Relaxed surfaces of GaSc3O6 (Ia-3)

Miller indices refer to the conventional cell with roughly a = 9.7 Å. A slab's termination, or an adsorbate's site, needn't be the most stable one. Unless it was free, the lattice is the bulk crystal's, which may come from another functional.

A (111) slab with H2O added as an adsorbate (12 Ga, 2 H, 73 O and 36 Sc atoms), relaxed in r2SCAN with the first 40 atoms held:
123
Lattice="13.7167 0 0 6.8584 11.879 0 0 0 22.4777" pbc="T T F"
O 13.715 1.832 6.217
O 8.411 10.971 6.236
O 19.025 10.979 6.259
O 6.66 7.962 6.538
O 3.471 1.791 6.552
O 6.635 1.962 6.625
O 10.423 2.12 6.555
O 8.62 4.719 6.596
O 5.245 5.123 6.61
O 11.659 4.792 6.762
O 17.467 7.736 6.784
O 11.997 11.265 6.759
Ga 13.725 0.028 6.859
Sc 8.548 2.695 6.977
Sc 4.934 3.086 6.973
Sc 7.045 6.053 6.961
Sc 10.658 0.163 7.139
Sc 1.666 2.586 7.122
Sc 8.251 9.134 7.116
Ga 6.734 0.149 7.34
Sc 12.215 2.832 7.274
Ga 10.128 5.659 7.314
Ga 3.647 5.964 7.335
Sc 18.89 9.17 7.302
Sc 10.045 11.763 7.273
Sc 13.341 5.795 7.503
Sc 15.761 8.674 7.509
Sc 12.054 9.338 7.518
O 15.176 6.676 7.558
O 12.002 7.332 7.58
O 14.084 9.851 7.563
O 8.598 0.613 7.714
O 3.092 4.131 7.7
O 8.895 7.106 7.659
O 13.992 3.85 7.995
O 10.043 9.705 7.992
O 17.108 10.204 8.008
O 1.538 0.903 8.213
O 12.164 0.916 8.222
O 6.879 10.013 8.255
O 5.349 3.023 8.982
O 8.421 3.128 8.985
O 6.794 5.737 8.974
O 10.36 5.598 9.243
O 6.522 0.105 9.272
O 3.676 6.178 9.27
O 11.904 3.308 9.487
O 13.381 5.922 9.524
O 15.607 8.631 9.52
O 18.61 8.658 9.503
O 12.151 9.234 9.531
O 10.614 11.801 9.468
Sc 3.653 4.125 9.747
Sc 8.597 6.649 9.735
Sc 8.312 1.113 9.754
Sc 15.366 6.584 9.806
Sc 11.723 7.172 9.753
Sc 14.06 10.036 9.783
Ga 6.856 3.959 9.982
Ga 13.713 3.969 9.984
Ga 10.28 9.904 9.981
Ga 17.144 9.9 9.998
Sc 1.988 0.755 10.184
Sc 5.11 1.274 10.223
Sc 12.067 1.352 10.2
Sc 10.057 3.799 10.228
Sc 5.4 6.807 10.223
Sc 6.51 9.766 10.216
O 14.059 2.007 10.447
O 15.525 4.631 10.504
O 9.952 8.003 10.473
O 8.417 10.591 10.455
O 15.669 11.143 10.497
O 18.664 11.176 10.456
O 10.031 1.747 10.714
O 3.341 2.32 10.706
O 7.195 7.807 10.718
O 6.912 2.19 10.992
O 5.298 4.789 10.985
O 8.365 4.907 10.988
O 12.16 7.012 11.733
O 13.709 9.729 11.742
O 15.277 7.054 11.788
O 13.428 4.078 11.971
O 17.178 9.594 11.979
O 10.523 10.088 11.968
O 4.82 0.786 12.272
O 10.614 3.779 12.288
O 5.14 7.292 12.276
O 1.817 0.642 12.409
O 12.286 1.231 12.408
O 6.51 10.023 12.404
Sc 14.094 2.147 12.461
Sc 8.522 10.489 12.468
Sc 18.529 11.132 12.48
Ga 10.032 1.962 12.645
Ga 3.504 2.177 12.64
Ga 7.004 7.708 12.649
Sc 15.211 5.107 12.696
Sc 10.524 8.033 12.678
Sc 15.401 10.637 12.682
Sc 12.046 5.346 12.846
Sc 12.315 10.648 12.846
Sc 16.857 7.77 12.914
Sc 6.629 1.86 12.998
Sc 8.78 4.823 12.998
Sc 5.153 5.173 12.991
Ga 13.719 7.91 13.048
O 9.961 0.199 13.206
O 2.03 3.154 13.214
O 8.564 8.539 13.205
O 8.436 2.794 13.361
O 5.032 3.151 13.361
O 17.018 5.777 13.414
O 7.073 5.912 13.373
O 10.232 6.132 13.412
O 13.898 11.831 13.422
O 13.705 6.107 13.744
O 12.146 8.816 13.717
O 15.229 8.858 13.769
O 17.381 8.493 15.019
H 16.412 8.733 15.003
H 17.503 7.826 15.7

A (111) slab with H2O added as an adsorbate (12 Ga, 2 H, 73 O and 36 Sc atoms), relaxed in r2SCAN with the first 40 atoms held:
123
Lattice="13.7167 0 0 6.8584 11.879 0 0 0 22.4777" pbc="T T F"
O 13.715 1.832 6.217
O 8.411 10.971 6.236
O 19.025 10.979 6.259
O 6.66 7.962 6.538
O 3.471 1.791 6.552
O 6.635 1.962 6.625
O 10.423 2.12 6.555
O 8.62 4.719 6.596
O 5.245 5.123 6.61
O 11.659 4.792 6.762
O 17.467 7.736 6.784
O 11.997 11.265 6.759
Ga 13.725 0.028 6.859
Sc 8.548 2.695 6.977
Sc 4.934 3.086 6.973
Sc 7.045 6.053 6.961
Sc 10.658 0.163 7.139
Sc 1.666 2.586 7.122
Sc 8.251 9.134 7.116
Ga 6.734 0.149 7.34
Sc 12.215 2.832 7.274
Ga 10.128 5.659 7.314
Ga 3.647 5.964 7.335
Sc 18.89 9.17 7.302
Sc 10.045 11.763 7.273
Sc 13.341 5.795 7.503
Sc 15.761 8.674 7.509
Sc 12.054 9.338 7.518
O 15.176 6.676 7.558
O 12.002 7.332 7.58
O 14.084 9.851 7.563
O 8.598 0.613 7.714
O 3.092 4.131 7.7
O 8.895 7.106 7.659
O 13.992 3.85 7.995
O 10.043 9.705 7.992
O 17.108 10.204 8.008
O 1.538 0.903 8.213
O 12.164 0.916 8.222
O 6.879 10.013 8.255
O 5.353 3.032 8.979
O 8.421 3.126 8.982
O 6.786 5.743 8.979
O 10.35 5.592 9.236
O 6.526 0.091 9.278
O 3.682 6.179 9.268
O 11.904 3.31 9.483
O 13.379 5.921 9.519
O 15.604 8.63 9.521
O 18.612 8.663 9.518
O 12.149 9.23 9.536
O 10.615 11.802 9.459
Sc 3.657 4.124 9.749
Sc 8.59 6.647 9.73
Sc 11.71 7.164 9.741
Sc 8.312 1.104 9.756
Sc 15.368 6.573 9.779
Sc 14.05 10.016 9.822
Ga 6.856 3.964 9.983
Ga 13.711 3.97 9.983
Ga 10.282 9.904 9.983
Ga 17.143 9.903 9.999
Sc 1.994 0.756 10.179
Sc 5.114 1.276 10.208
Sc 12.065 1.359 10.191
Sc 10.052 3.796 10.224
Sc 5.395 6.813 10.241
Sc 6.521 9.777 10.23
O 18.658 11.185 10.443
O 14.056 1.997 10.452
O 15.521 4.623 10.492
O 9.938 8.003 10.458
O 8.431 10.595 10.468
O 15.657 11.132 10.522
O 10.031 1.741 10.708
O 3.343 2.319 10.696
O 7.189 7.805 10.733
O 6.915 2.2 10.981
O 5.29 4.795 10.998
O 8.364 4.907 10.988
O 12.108 6.977 11.706
O 15.301 7.04 11.749
O 13.706 9.674 11.806
O 13.428 4.075 11.969
O 17.196 9.596 11.984
O 10.537 10.068 11.962
O 4.839 0.779 12.234
O 10.617 3.783 12.276
O 5.156 7.301 12.321
O 1.864 0.667 12.415
O 12.25 1.275 12.409
O 6.535 10.134 12.403
Sc 14.09 2.153 12.461
Sc 8.543 10.5 12.493
Sc 18.528 11.156 12.462
Ga 10.068 1.95 12.643
Ga 3.478 2.141 12.634
Sc 10.515 8.007 12.648
Sc 15.212 5.103 12.685
Ga 7.028 7.628 12.658
Sc 15.413 10.624 12.717
Sc 12.043 5.35 12.841
Sc 16.8 7.765 12.869
Sc 12.274 10.707 12.893
Sc 6.636 1.867 12.982
Sc 8.794 4.794 12.999
Sc 5.132 5.154 13.011
Ga 13.748 7.946 13.071
O 9.968 0.192 13.228
O 2.021 3.162 13.207
O 8.547 8.525 13.189
O 8.454 2.773 13.355
O 5.012 3.127 13.358
O 17.007 5.795 13.423
O 7.072 5.856 13.386
O 10.225 6.123 13.427
O 13.909 11.84 13.414
O 13.718 6.132 13.707
O 12.141 8.744 13.751
O 15.314 8.823 13.774
H 11.602 9.81 14.933
O 11.29 10.764 14.954
H 11.72 11.197 15.696

A (111) slab with H2O added as an adsorbate (12 Ga, 2 H, 73 O and 36 Sc atoms), relaxed in r2SCAN with the first 40 atoms held:
123
Lattice="13.7167 0 0 6.8584 11.879 0 0 0 22.4777" pbc="T T F"
O 13.715 1.832 6.217
O 8.411 10.971 6.236
O 19.025 10.979 6.259
O 6.66 7.962 6.538
O 3.471 1.791 6.552
O 6.635 1.962 6.625
O 10.423 2.12 6.555
O 8.62 4.719 6.596
O 5.245 5.123 6.61
O 11.659 4.792 6.762
O 17.467 7.736 6.784
O 11.997 11.265 6.759
Ga 13.725 0.028 6.859
Sc 8.548 2.695 6.977
Sc 4.934 3.086 6.973
Sc 7.045 6.053 6.961
Sc 10.658 0.163 7.139
Sc 1.666 2.586 7.122
Sc 8.251 9.134 7.116
Ga 6.734 0.149 7.34
Sc 12.215 2.832 7.274
Ga 10.128 5.659 7.314
Ga 3.647 5.964 7.335
Sc 18.89 9.17 7.302
Sc 10.045 11.763 7.273
Sc 13.341 5.795 7.503
Sc 15.761 8.674 7.509
Sc 12.054 9.338 7.518
O 15.176 6.676 7.558
O 12.002 7.332 7.58
O 14.084 9.851 7.563
O 8.598 0.613 7.714
O 3.092 4.131 7.7
O 8.895 7.106 7.659
O 13.992 3.85 7.995
O 10.043 9.705 7.992
O 17.108 10.204 8.008
O 1.538 0.903 8.213
O 12.164 0.916 8.222
O 6.879 10.013 8.255
O 5.353 3.025 8.982
O 8.413 3.125 8.98
O 6.788 5.746 8.977
O 10.36 5.603 9.244
O 6.522 0.096 9.275
O 3.69 6.175 9.264
O 11.902 3.31 9.475
O 13.382 5.92 9.523
O 15.608 8.628 9.515
O 18.611 8.661 9.514
O 12.152 9.232 9.537
O 10.612 11.801 9.469
Sc 3.661 4.121 9.746
Sc 8.598 6.653 9.732
Sc 8.31 1.108 9.758
Sc 15.378 6.568 9.767
Sc 11.734 7.168 9.78
Sc 14.06 10.025 9.793
Ga 6.852 3.963 9.982
Ga 13.71 3.97 9.983
Ga 10.28 9.902 9.984
Ga 17.144 9.903 9.996
Sc 1.985 0.76 10.188
Sc 5.112 1.27 10.224
Sc 12.062 1.362 10.188
Sc 10.049 3.798 10.21
Sc 5.4 6.812 10.24
Sc 6.514 9.775 10.224
O 18.66 11.187 10.441
O 14.05 2.001 10.465
O 15.527 4.615 10.479
O 9.955 7.999 10.482
O 8.425 10.591 10.457
O 15.663 11.135 10.51
O 10.03 1.743 10.702
O 3.345 2.316 10.703
O 7.196 7.808 10.732
O 6.911 2.191 10.992
O 5.29 4.795 10.997
O 8.355 4.905 10.976
O 15.33 7.023 11.725
O 12.17 7.012 11.771
O 13.712 9.688 11.764
O 13.431 4.091 11.961
O 17.197 9.596 11.98
O 10.524 10.082 11.972
O 10.608 3.796 12.246
O 4.824 0.778 12.269
O 5.156 7.303 12.315
O 1.817 0.656 12.419
O 12.223 1.29 12.409
O 6.517 10.111 12.399
Sc 14.074 2.164 12.481
Sc 8.52 10.496 12.475
Sc 18.521 11.155 12.458
Ga 10.089 1.948 12.638
Ga 3.498 2.164 12.638
Sc 15.23 5.109 12.659
Ga 7.026 7.646 12.659
Sc 10.525 8.028 12.686
Sc 15.415 10.623 12.708
Sc 12.012 5.287 12.888
Sc 16.792 7.764 12.863
Sc 12.311 10.649 12.85
Sc 6.642 1.856 12.997
Sc 8.782 4.793 12.981
Sc 5.139 5.165 13.01
Ga 13.701 7.945 13.053
O 9.962 0.186 13.222
O 2.03 3.164 13.195
O 8.544 8.538 13.207
O 8.468 2.769 13.352
O 5.031 3.14 13.361
O 17.013 5.795 13.426
O 7.075 5.868 13.382
O 10.206 6.129 13.408
O 13.899 11.822 13.418
O 13.774 6.157 13.74
O 15.286 8.82 13.736
O 12.132 8.832 13.752
O 12.419 4.442 14.978
H 13.098 5.176 14.955
H 11.805 4.636 15.692

A (111) slab (12 Ga, 72 O and 36 Sc atoms), relaxed in r2SCAN with the first 40 atoms held:
120
Lattice="13.7167 0 0 6.8584 11.879 0 0 0 22.4777" pbc="T T F"
O 13.715 1.832 6.217
O 8.411 10.971 6.236
O 19.025 10.979 6.259
O 6.66 7.962 6.538
O 3.471 1.791 6.552
O 6.635 1.962 6.625
O 10.423 2.12 6.555
O 8.62 4.719 6.596
O 5.245 5.123 6.61
O 11.659 4.792 6.762
O 17.467 7.736 6.784
O 11.997 11.265 6.759
Ga 13.725 0.028 6.859
Sc 8.548 2.695 6.977
Sc 4.934 3.086 6.973
Sc 7.045 6.053 6.961
Sc 10.658 0.163 7.139
Sc 1.666 2.586 7.122
Sc 8.251 9.134 7.116
Ga 6.734 0.149 7.34
Sc 12.215 2.832 7.274
Ga 10.128 5.659 7.314
Ga 3.647 5.964 7.335
Sc 18.89 9.17 7.302
Sc 10.045 11.763 7.273
Sc 13.341 5.795 7.503
Sc 15.761 8.674 7.509
Sc 12.054 9.338 7.518
O 15.176 6.676 7.558
O 12.002 7.332 7.58
O 14.084 9.851 7.563
O 8.598 0.613 7.714
O 3.092 4.131 7.7
O 8.895 7.106 7.659
O 13.992 3.85 7.995
O 10.043 9.705 7.992
O 17.108 10.204 8.008
O 1.538 0.903 8.213
O 12.164 0.916 8.222
O 6.879 10.013 8.255
O 5.352 3.026 8.983
O 8.418 3.127 8.984
O 6.788 5.742 8.979
O 10.354 5.597 9.24
O 6.525 0.097 9.276
O 3.684 6.175 9.268
O 11.904 3.311 9.483
O 13.378 5.921 9.522
O 15.609 8.627 9.518
O 18.61 8.659 9.513
O 12.151 9.236 9.535
O 10.615 11.8 9.466
Sc 3.658 4.122 9.749
Sc 8.593 6.649 9.734
Sc 8.312 1.109 9.758
Sc 15.37 6.57 9.779
Sc 11.716 7.171 9.752
Sc 14.062 10.025 9.796
Ga 6.855 3.961 9.988
Ga 13.711 3.969 9.984
Ga 10.278 9.903 9.982
Ga 17.144 9.903 9.997
Sc 1.991 0.756 10.183
Sc 5.113 1.272 10.222
Sc 12.064 1.36 10.192
Sc 10.052 3.8 10.225
Sc 5.397 6.81 10.24
Sc 6.513 9.772 10.223
O 18.66 11.185 10.442
O 14.055 1.999 10.453
O 15.522 4.617 10.489
O 9.941 8.007 10.466
O 8.423 10.592 10.456
O 15.668 11.137 10.509
O 10.031 1.746 10.709
O 3.345 2.316 10.703
O 7.19 7.805 10.732
O 6.912 2.191 10.992
O 5.291 4.794 10.998
O 8.364 4.907 10.989
O 12.122 7 11.725
O 15.31 7.025 11.746
O 13.725 9.692 11.767
O 13.43 4.078 11.973
O 17.195 9.595 11.983
O 10.526 10.079 11.973
O 4.827 0.774 12.264
O 10.618 3.788 12.276
O 5.151 7.3 12.315
O 1.834 0.651 12.415
O 12.251 1.272 12.409
O 6.519 10.1 12.398
Sc 14.09 2.151 12.463
Sc 8.522 10.492 12.473
Sc 18.527 11.154 12.461
Ga 10.066 1.954 12.643
Ga 3.497 2.159 12.638
Sc 15.214 5.103 12.688
Ga 7.021 7.646 12.659
Sc 10.52 8.026 12.68
Sc 15.419 10.624 12.711
Sc 12.041 5.352 12.841
Sc 12.318 10.645 12.843
Sc 16.797 7.759 12.865
Sc 6.636 1.854 12.999
Sc 8.792 4.801 13.002
Sc 5.138 5.162 13.013
Ga 13.728 7.939 13.107
O 9.966 0.193 13.22
O 2.029 3.157 13.204
O 8.546 8.532 13.2
O 8.454 2.774 13.354
O 5.026 3.136 13.359
O 17.008 5.793 13.427
O 7.075 5.869 13.382
O 10.228 6.128 13.427
O 13.901 11.82 13.418
O 13.714 6.13 13.72
O 12.144 8.818 13.734
O 15.3 8.82 13.758
